Relaxed point defects in Y3Ga5O12 (Ia-3d)

Each is one defect in a periodic cell, named by the atoms that it adds and removes. Nearby atoms may have rearranged, and its site needn't be the most stable one. Unless it was free, the lattice is the bulk crystal's, which may come from another functional.

One interstitial K atom (Ga20KO48Y12, charge +1), loosely relaxed in r2SCAN:
81
Lattice="6.1412 6.1412 -6.1412 6.1412 6.1412 6.1412 6.1412 -6.1412 -6.1412" pbc="T T T"
O 12.074 -0.021 -10.527
K 11.118 1.354 -8.972
O 13.503 2.384 -8.937
O 8.97 1.418 -8.315
Ga 12.446 3.244 -7.654
O 8.419 3.615 -7.369
O 7.912 -0.437 -6.821
O 11.68 1.908 -6.562
O 6.758 -4.284 -6.376
O 13.047 4.385 -6.41
Ga 9.233 -1.516 -6.199
Y 9.152 1.559 -6.168
Ga 9.305 4.647 -6.165
Y 15.339 4.625 -6.172
O 6.884 1.774 -5.891
O 10.452 -0.294 -5.54
O 8.098 5.864 -5.532
O 14.125 6.547 -5.475
O 9.942 3.402 -4.955
O 8.563 -2.692 -4.926
O 14.648 2.709 -4.911
Ga 6.359 3.016 -4.729
Y 6.268 -2.793 -4.643
Y 12.259 3.079 -4.617
O 6.486 -0.592 -4.332
O 12.601 0.705 -4.348
O 11.927 5.478 -4.332
O 8.872 1.256 -3.767
O 15.525 4.898 -3.781
O 9.581 7.4 -3.779
O 7.492 3.734 -3.475
O 13.329 8.592 -3.508
O 5.01 2.872 -3.433
Ga 5 4.847 -3.447
Ga 9.194 -3.066 -3.089
Y 10.718 0.012 -3.098
Ga 7.68 0.055 -3.075
Ga 9.278 3.073 -3.079
Y 7.791 6.093 -3.124
Y 13.792 6.149 -3.053
Ga 10.76 6.157 -3.1
Y 4.606 -0.059 -3.036
Ga 15.174 3.046 -3.049
O 5.057 -2.236 -2.716
O 11.045 2.347 -2.734
O 13.413 3.715 -2.713
O 8.804 -1.216 -2.383
O 2.76 1.22 -2.427
O 9.603 4.902 -2.397
O 6.463 0.753 -1.883
O 5.882 5.304 -1.868
O 11.896 6.846 -1.839
Y 12.222 9.175 -1.593
Y 6.301 3.023 -1.479
Ga 12.217 3.028 -1.497
O 3.711 3.405 -1.291
O 9.831 8.879 -1.262
O 8.603 2.751 -1.199
O 4.385 -0.298 -0.709
O 10.459 0.324 -0.674
O 7.999 6.47 -0.721
O 11.531 4.32 -0.348
Ga 12.256 6.142 -0.052
Ga 6.165 0.069 0.025
Y 3.094 1.555 -0.007
Y 9.215 4.628 0.01
Ga 6.159 6.159 -0.045
Ga 9.203 7.682 -0.007
Ga 9.282 1.55 0.056
O 11.603 10.302 0.241
O 5.414 1.897 0.299
O 6.844 4.333 0.344
O 10.454 6.535 0.729
O 9.922 2.724 1.351
Ga 5.999 3.173 1.486
O 8.861 4.929 2.357
O 4.825 3.836 2.72
Ga 7.66 6.172 3.013
Ga 8.911 3.136 3.067
O 6.454 5.501 4.229
Ga 6.211 6.072 6.047

One interstitial K atom (Ga20KO48Y12, charge -1), loosely relaxed in r2SCAN:
81
Lattice="6.1412 6.1412 -6.1412 6.1412 6.1412 6.1412 6.1412 -6.1412 -6.1412" pbc="T T T"
O 11.194 0.809 -11.039
Ga 10.783 0.081 -9.323
O 13.363 2.345 -8.906
O 9.615 1.303 -8.527
Ga 12.244 3.072 -7.626
O 8.538 3.405 -7.318
O 8.009 -0.252 -6.826
O 12.948 4.307 -6.457
O 11.609 1.865 -6.4
Y 15.233 4.595 -6.259
Ga 9.207 -1.485 -6.185
Ga 12.285 0.039 -6.082
Ga 6.181 0.077 -6.15
Y 9.228 1.603 -6.12
Ga 12.351 6.141 -6.1
Ga 9.103 4.642 -6.049
O 6.857 1.923 -5.784
O 10.451 -0.321 -5.483
O 14.207 6.505 -5.432
O 7.4 5.077 -5.294
O 8.469 -2.76 -5.062
K 7.359 -4.889 -4.892
O 14.674 2.77 -4.93
O 9.902 3.465 -4.838
Ga 6.302 3.339 -4.654
Y 5.895 -2.674 -4.48
Y 12.31 3.08 -4.532
O 6.494 -0.563 -4.301
O 12.029 5.461 -4.277
O 12.647 0.708 -4.225
O 8.921 1.213 -3.751
O 9.509 7.217 -3.815
O 15.68 4.959 -3.745
O 5.057 2.537 -3.454
O 13.503 8.536 -3.375
Y 10.741 -0.122 -3.2
Ga 3.192 3.171 -3.151
O 7.514 3.662 -3.194
Ga 9.133 -3.147 -3.146
Y 4.614 0.108 -3.112
Ga 10.797 6.103 -3.08
Y 13.887 6.165 -3.062
Ga 2.995 -2.944 -2.969
Ga 7.701 0.054 -3.031
Ga 9.322 2.982 -2.942
O 11.114 2.389 -2.733
O 13.583 3.749 -2.669
Y 7.811 5.864 -2.726
O 4.893 -2.218 -2.602
O 8.749 -1.351 -2.493
O 2.949 1.368 -2.466
O 9.68 4.888 -2.23
O 5.829 5.539 -1.877
O 6.473 0.686 -1.808
O 11.964 6.812 -1.845
Y 12.167 9.088 -1.551
Ga 12.375 2.949 -1.48
Y 6.238 3.033 -1.527
O 9.788 8.751 -1.353
O 3.912 3.527 -1.248
O 13.14 1.229 -1.068
O 8.685 2.687 -1.079
O 10.264 0.215 -1.031
O 4.267 -0.316 -0.59
O 7.982 6.483 -0.594
Y 3.417 1.659 -0.255
O 11.69 4.288 -0.319
Ga 9.239 7.694 0.041
Y 9.181 4.61 0.099
Ga 9.498 1.485 0.163
O 11.269 10.258 0.214
O 5.553 1.838 0.349
O 6.824 4.33 0.332
O 10.473 6.48 0.678
O 9.835 2.952 1.372
Ga 6.188 3.101 1.551
O 8.832 5.059 2.53
O 4.789 3.641 2.607
Ga 7.632 6.298 3.338
O 6.364 5.115 4.112
Ga 5.85 5.84 5.84

One interstitial K atom (Ga20KO48Y12, atomic moments summing to 0.7 μB), loosely relaxed in r2SCAN:
81
Lattice="6.1412 6.1412 -6.1412 6.1412 6.1412 6.1412 6.1412 -6.1412 -6.1412" pbc="T T T"
O 11.654 0.711 -10.587
Ga 10.713 -0.006 -9.218
O 13.496 2.586 -8.782
O 9.533 1.232 -8.515
Ga 12.229 3.126 -7.63
O 8.503 3.377 -7.369
O 6.85 -4.443 -6.768
O 7.99 -0.338 -6.833
O 11.594 1.845 -6.477
O 12.944 4.328 -6.44
Ga 9.273 -1.49 -6.2
Ga 6.158 0.013 -6.151
Y 15.333 4.604 -6.163
Ga 12.275 0.014 -6.129
Y 9.208 1.537 -6.146
Ga 9.208 4.568 -6.148
Ga 12.297 6.131 -6.128
O 6.837 1.837 -5.797
O 10.473 -0.299 -5.482
O 7.843 5.521 -5.435
O 14.121 6.484 -5.449
O 14.649 2.727 -4.95
O 8.746 -2.654 -4.938
O 9.909 3.39 -4.909
K 7.644 -4.621 -4.63
Ga 6.143 3.084 -4.633
Y 12.281 3.063 -4.606
Y 5.784 -2.831 -4.55
O 6.467 -0.674 -4.304
O 12.629 0.693 -4.305
O 11.947 5.451 -4.296
O 8.871 1.192 -3.78
O 15.663 4.912 -3.779
O 9.634 7.345 -3.555
O 4.919 2.394 -3.442
O 7.391 3.659 -3.381
O 13.475 8.503 -3.415
Ga 15.358 3.103 -3.16
Y 4.595 0.03 -3.124
Ga 7.682 -0.021 -3.061
Y 10.749 -0.022 -3.095
Ga 9.247 2.982 -3.07
Y 13.824 6.136 -3.079
Ga 10.796 6.085 -3.014
Ga 15.264 9.212 -3.036
O 11.056 2.362 -2.766
O 13.517 3.766 -2.754
Y 7.744 5.801 -2.839
O 4.815 -2.336 -2.661
O 2.766 1.246 -2.483
O 8.89 -1.216 -2.367
O 9.621 4.815 -2.33
O 5.794 5.446 -1.863
O 6.468 0.659 -1.846
O 11.987 6.8 -1.813
Y 6.176 3.02 -1.551
Ga 12.279 3.065 -1.576
Y 12.264 9.189 -1.537
O 3.813 3.474 -1.328
O 8.535 2.705 -1.226
O 9.921 8.887 -1.216
O 10.406 0.32 -0.769
O 4.284 -0.354 -0.697
O 7.983 6.46 -0.675
O 11.589 4.283 -0.359
Y 3.307 1.593 -0.341
Ga 9.223 1.507 -0.007
Y 9.165 4.593 0.035
Ga 9.225 7.679 -0.023
O 5.471 1.838 0.321
O 6.801 4.296 0.325
O 11.519 10.405 0.321
O 10.441 6.468 0.659
O 9.794 2.76 1.245
Ga 6.122 3.081 1.537
O 8.843 4.915 2.394
O 4.93 3.775 2.746
Ga 3.117 3.113 3.113
Ga 7.653 6.14 3.082
O 6.465 5.376 4.262
Ga 6.059 6.058 6.056
